Relaxed crystal structures

YCuS2 (P212121), relaxed in r2SCAN+rVV10:
{"group": "P2_12_12_1", "cell": {"a": 4.192, "b": 6.026, "c": 12.516}, "sites": [["Y", "4a", 0.2297, 0.186, 0.1228], ["Cu", "4a", 0.0043, 0.311, 0.6292], ["S", "4a", 0.2296, 0.1129, 0.7767], ["S", "4a", 0.2344, 0.5259, 0.9804]]}

AgBiTe2 (P212121), relaxed in r2SCAN+rVV10:
{"group": "P2_12_12_1", "cell": {"a": 4.572, "b": 7.345, "c": 14.785}, "sites": [["Bi", "4a", 0.2083, 0.2027, 0.1213], ["Ag", "4a", -0.0007, 0.3111, 0.6297], ["Te", "4a", 0.247, 0.0979, 0.7694], ["Te", "4a", 0.2419, 0.5159, 0.9777]]}

PbHgTe2 (Pnma), relaxed in r2SCAN+rVV10:
{"group": "Pnma", "cell": {"a": 14.515, "b": 4.795, "c": 7.852}, "sites": [["Pb", "4c", 0.1197, 0.25, 0.0405], ["Hg", "4c", 0.1283, 0.25, 0.5353], ["Te", "4c", 0.281, 0.25, 0.343], ["Te", "4c", 0.4768, 0.25, 0.7666]]}

PbCdTe2 (P212121), relaxed in r2SCAN+rVV10:
{"group": "P2_12_12_1", "cell": {"a": 4.864, "b": 7.465, "c": 14.7}, "sites": [["Pb", "4a", 0.2073, 0.1847, 0.1169], ["Cd", "4a", -0.0084, 0.3106, 0.6315], ["Te", "4a", 0.2576, 0.1026, 0.7721], ["Te", "4a", 0.2407, 0.5277, 0.9784]]}

TlAs (P212121), relaxed in r2SCAN+rVV10:
{"group": "P2_12_12_1", "cell": {"a": 6.214, "b": 5.915, "c": 12.296}, "sites": [["Tl", "4a", 0.345, 0.9296, 0.0554], ["Tl", "4a", 0.1303, 0.6746, 0.3419], ["As", "4a", 0.3073, 0.1769, 0.3058], ["As", "4a", 0.3822, 0.432, 0.1504]]}

BiAuTe2 (Pnma), relaxed in r2SCAN+rVV10:
{"group": "Pnma", "cell": {"a": 14.349, "b": 4.567, "c": 7.83}, "sites": [["Bi", "4c", 0.1208, 0.25, 0.0337], ["Au", "4c", 0.1298, 0.25, 0.5533], ["Te", "4c", 0.2728, 0.25, 0.3528], ["Te", "4c", 0.4809, 0.25, 0.7532]]}

TlSe (P63/mmc), relaxed in r2SCAN+rVV10:
{"group": "P6_3/mmc", "cell": {"a": 4.166, "c": 14.251}, "sites": [["Tl", "4f", "1/3", "2/3", 0.6218], ["Se", "2a", 0, 0, 0], ["Se", "2c", "1/3", "2/3", 0.25]]}

AgBiPo2 (Pnma), relaxed in r2SCAN+rVV10:
{"group": "Pnma", "cell": {"a": 14.742, "b": 4.471, "c": 7.574}, "sites": [["Ag", "4c", 0.1301, 0.25, 0.1175], ["Bi", "4c", 0.378, 0.25, 0.0697], ["Po", "4c", 0.0027, 0.25, 0.7737], ["Po", "4c", 0.2613, 0.25, 0.4319]]}

CdPbPo2 (P212121), relaxed in r2SCAN+rVV10:
{"group": "P2_12_12_1", "cell": {"a": 4.89, "b": 7.618, "c": 15.118}, "sites": [["Pb", "4a", 0.243, 0.1853, 0.1137], ["Cd", "4a", -0.0022, 0.3045, 0.6377], ["Po", "4a", 0.2833, 0.0959, 0.7734], ["Po", "4a", 0.2598, 0.5304, 0.978]]}

CdPbPo2 (R-3m), relaxed in r2SCAN+rVV10:
{"group": "R-3m", "cell": {"a": 4.538, "c": 22.14}, "sites": [["Cd", "3a", 0, 0, 0], ["Pb", "3b", 0, 0, 0.5], ["Po", "6c", 0, 0, 0.2572]]}

CdPbPo2 (P-421m), relaxed in r2SCAN+rVV10:
{"group": "P-42_1m", "cell": {"a": 7.623, "c": 4.843}, "sites": [["Cd", "2a", 0, 0, 0], ["Pb", "2c", 0, 0.5, 0.2056], ["Po", "4e", 0.2047, 0.7047, 0.722]]}

CdPbPo2 (P3m1), relaxed in r2SCAN+rVV10:
{"group": "P3m1", "cell": {"a": 4.682, "c": 7.95}, "sites": [["Pb", "1a", 0, 0, 0], ["Po", "1b", "1/3", "2/3", 0.2017], ["Cd", "1b", "1/3", "2/3", 0.5658], ["Po", "1c", "2/3", "1/3", 0.7071]]}
